Relaxed structures: Pn-3m Ag2O(110) on Fd-3m Ge(110)

2 cells of Ag2O(110) on 3 of Ge(110), with [1-10] along [1-1-2]; the film is strained by +3.6% and +3.6% in the plane and −7.3% along its normal. The learned potential PET-MAD placed the film on the substrate, for up to three pairs of terminations. DFT then relaxed up to 6 Å on each side of the interface, with the rest of the substrate held and the rest of the film rigid, and the same atoms of each slab alone.

The interface (56 Ag, 66 Ge, 6 H and 28 O atoms), relaxed in r2SCAN+rVV10:
156
Lattice="4.0008 5.658 0 -8.0016 5.658 0 0 0 56" pbc="T T F"
H 0.011 1.942 6.741
H -6 5.136 6.738
H -1.999 5.136 6.738
H 2.002 5.136 6.738
H -3.99 7.6 6.741
H 0.011 7.6 6.741
Ge -3.997 2.852 7.983
Ge 0.004 2.852 7.983
Ge -1.997 4.229 7.983
Ge 2.004 4.229 7.983
Ge -3.997 8.509 7.983
Ge -1.997 9.887 7.983
Ge 0.004 1.418 9.954
Ge -5.998 5.659 9.955
Ge -1.997 5.659 9.955
Ge 2.004 5.659 9.955
Ge -3.997 7.076 9.954
Ge 0.004 7.076 9.954
Ge -3.999 2.829 11.957
Ge 0.002 2.829 11.957
Ge -5.999 4.246 11.957
Ge -1.998 4.246 11.957
Ge 2.003 4.246 11.957
Ge -3.999 8.487 11.957
Ge 0 1.415 13.958
Ge -6.001 5.658 13.958
Ge -2 5.658 13.958
Ge 2 5.658 13.958
Ge -4.001 7.072 13.958
Ge 0 7.072 13.958
Ge -4.001 2.829 15.958
Ge 0 2.829 15.958
Ge -6.001 4.244 15.958
Ge -2 4.244 15.958
Ge 2 4.244 15.958
Ge -4.001 8.487 15.958
Ge 0 1.415 17.959
Ge -6.001 5.658 17.959
Ge -2 5.658 17.959
Ge 2 5.658 17.959
Ge -4.001 7.072 17.959
Ge 0 7.072 17.959
Ge -4.001 2.829 19.959
Ge 0 2.829 19.959
Ge -6.001 4.244 19.959
Ge -2 4.244 19.959
Ge 2 4.244 19.959
Ge -4.001 8.487 19.959
Ge 0 1.415 21.959
Ge -6.001 5.658 21.959
Ge -2 5.658 21.959
Ge 2 5.658 21.959
Ge -4.001 7.072 21.959
Ge 0 7.072 21.959
Ge 1.991 4.24 23.931
Ge -4.005 8.508 23.919
Ge -0.004 2.818 23.97
Ge -2.001 4.238 23.971
Ge -6.002 4.259 23.981
Ge -0.008 8.476 23.994
Ge 1.993 5.597 25.948
Ge -2.041 5.708 25.943
Ge -4.03 7.131 25.914
Ge -0.039 1.399 25.965
Ge -6.012 5.686 25.984
Ge 0.017 7.035 25.998
Ge -0.005 2.908 27.921
Ge -3.997 2.836 28.002
Ge -2.013 4.301 27.961
Ge 1.992 4.303 28.017
Ge -4.013 8.428 27.968
Ge -2.013 9.862 27.957
Ag -2.959 6.447 29.369
O -0.022 1.983 29.456
Ag 2.317 6.246 29.522
O -6.076 5.048 29.56
Ag -5.644 7.292 29.631
O 0.073 7.76 29.678
Ag -0.319 5.421 29.916
Ag -2.461 3.865 30.538
Ag -3.799 9.886 30.534
O -5.517 8.883 31.182
Ag -1.439 8.073 31.255
Ag -4.755 5.272 31.39
Ag -0.118 2.743 31.617
Ag 1.641 4.897 31.914
O -3.048 4.724 32.734
O -2.879 8.553 32.803
Ag -1.087 5.482 32.916
Ag -2.934 2.666 33.078
Ag -7.001 4.99 33.15
O -6.956 7.059 33.066
Ag -4.874 7.684 33.09
O 0.834 6.294 33.229
Ag 2.081 5.23 34.545
Ag -1.92 8.059 34.545
Ag 0.063 2.4 34.552
Ag -3.938 5.229 34.552
Ag -2.929 2.394 36.105
O -1.027 3.176 36.105
Ag -6.93 5.223 36.105
Ag -0.932 5.232 36.101
O -5.027 6.005 36.105
O -0.836 7.286 36.102
Ag -4.933 8.061 36.101
O -4.836 10.115 36.102
Ag 0.08 2.401 37.644
Ag -3.921 5.23 37.644
Ag 2.064 5.229 37.651
Ag -1.937 8.058 37.651
Ag -2.932 2.403 39.2
O -2.836 4.457 39.201
Ag -6.933 5.232 39.2
Ag -0.928 5.223 39.204
O 0.974 6.005 39.204
O -6.837 7.286 39.201
Ag -4.929 8.052 39.204
O -3.027 8.834 39.204
Ag 0.063 2.4 40.75
Ag -3.938 5.229 40.75
Ag 2.081 5.23 40.743
Ag -1.92 8.059 40.743
Ag -2.929 2.394 42.303
O -1.027 3.176 42.303
Ag -6.93 5.223 42.303
Ag -0.932 5.232 42.299
O -5.027 6.005 42.303
O -0.836 7.286 42.3
Ag -4.933 8.061 42.299
O -4.836 10.115 42.3
Ag 0.08 2.401 43.842
Ag -3.921 5.23 43.842
Ag 2.064 5.229 43.849
Ag -1.937 8.058 43.849
Ag -2.952 2.444 45.413
Ag -6.953 5.273 45.413
Ag -0.963 5.259 45.416
O 0.97 6.024 45.382
Ag -4.964 8.088 45.416
O -3.031 8.853 45.382
O 1.088 1.697 45.494
O -2.913 4.526 45.494
Ag 2.281 5.11 46.771
Ag -1.72 7.939 46.771
Ag -0.066 2.529 47.026
Ag -4.067 5.358 47.026
Ag -3.116 2.705 48.445
Ag -1.226 5.374 48.444
Ag -7.117 5.534 48.445
Ag -5.227 8.203 48.444
O -1.188 3.344 48.524
O -5.189 6.173 48.524
O 3.05 4.591 48.709
O -0.951 7.42 48.709
Ag 1.31 5.824 49.236
Ag -2.691 8.653 49.236

The strained slab of Pn-3m Ag2O(110) alone (56 Ag and 28 O atoms), relaxed in r2SCAN+rVV10:
84
Lattice="4.0008 5.658 0 -8.0016 5.658 0 0 0 33.6" pbc="T T F"
Ag -0.945 1.031 6.913
Ag -2.943 6.684 6.916
O -1.052 3.163 7.229
O 3.166 4.556 7.224
O -4.991 6.08 7.234
O -0.897 7.296 7.227
Ag -3.095 2.673 7.53
Ag -6.795 5.047 7.527
Ag -0.676 5.207 7.53
Ag -5.207 8.17 7.526
Ag 0.073 2.666 8.931
Ag 2.04 5.051 8.927
Ag -4.149 5.186 8.937
Ag -1.741 8.194 8.929
O 1.191 1.795 10.467
Ag -3.035 2.342 10.514
O -2.952 4.417 10.468
Ag -1.011 5.155 10.514
Ag -6.86 5.378 10.516
O 0.917 5.926 10.457
Ag -4.879 8.218 10.514
O -2.94 8.96 10.459
Ag 0.042 2.443 12.036
Ag -3.958 5.272 12.036
Ag 2.06 5.273 12.029
Ag -1.941 8.102 12.029
Ag -2.95 2.438 13.589
O -1.047 3.219 13.589
O 3.144 4.5 13.586
Ag -6.95 5.266 13.589
Ag -0.953 5.275 13.585
O -5.048 6.048 13.589
O -0.856 7.329 13.586
Ag -4.953 8.104 13.585
Ag 0.059 2.444 15.128
Ag -3.941 5.273 15.128
Ag 2.043 5.272 15.135
Ag -1.958 8.101 15.135
O 1.144 1.671 16.685
Ag -2.953 2.446 16.684
O -2.857 4.5 16.685
Ag -6.954 5.275 16.684
Ag -0.949 5.266 16.688
O 0.953 6.048 16.688
Ag -4.95 8.095 16.688
O -3.048 8.877 16.688
Ag 0.042 2.443 18.234
Ag -3.958 5.272 18.234
Ag 2.06 5.273 18.227
Ag -1.941 8.102 18.227
Ag -2.95 2.438 19.787
O -1.047 3.219 19.787
O 3.144 4.5 19.784
Ag -6.95 5.266 19.787
Ag -0.953 5.275 19.783
O -5.048 6.048 19.787
O -0.856 7.329 19.784
Ag -4.953 8.104 19.783
Ag 0.059 2.444 21.326
Ag -3.941 5.273 21.326
Ag 2.043 5.272 21.333
Ag -1.958 8.101 21.333
Ag -2.973 2.487 22.897
Ag -6.973 5.316 22.897
Ag -0.984 5.302 22.9
O 0.949 6.067 22.866
Ag -4.985 8.131 22.9
O -3.051 8.896 22.866
O 1.067 1.74 22.979
O -2.933 4.569 22.979
Ag 2.26 5.153 24.255
Ag -1.74 7.982 24.255
Ag -0.087 2.572 24.51
Ag -4.088 5.401 24.51
Ag -3.137 2.748 25.929
Ag -1.247 5.417 25.928
Ag -7.138 5.577 25.929
Ag -5.248 8.246 25.928
O -1.209 3.387 26.008
O -5.21 6.216 26.008
O 3.029 4.634 26.193
O -0.972 7.463 26.193
Ag 1.289 5.867 26.721
Ag -2.712 8.696 26.721
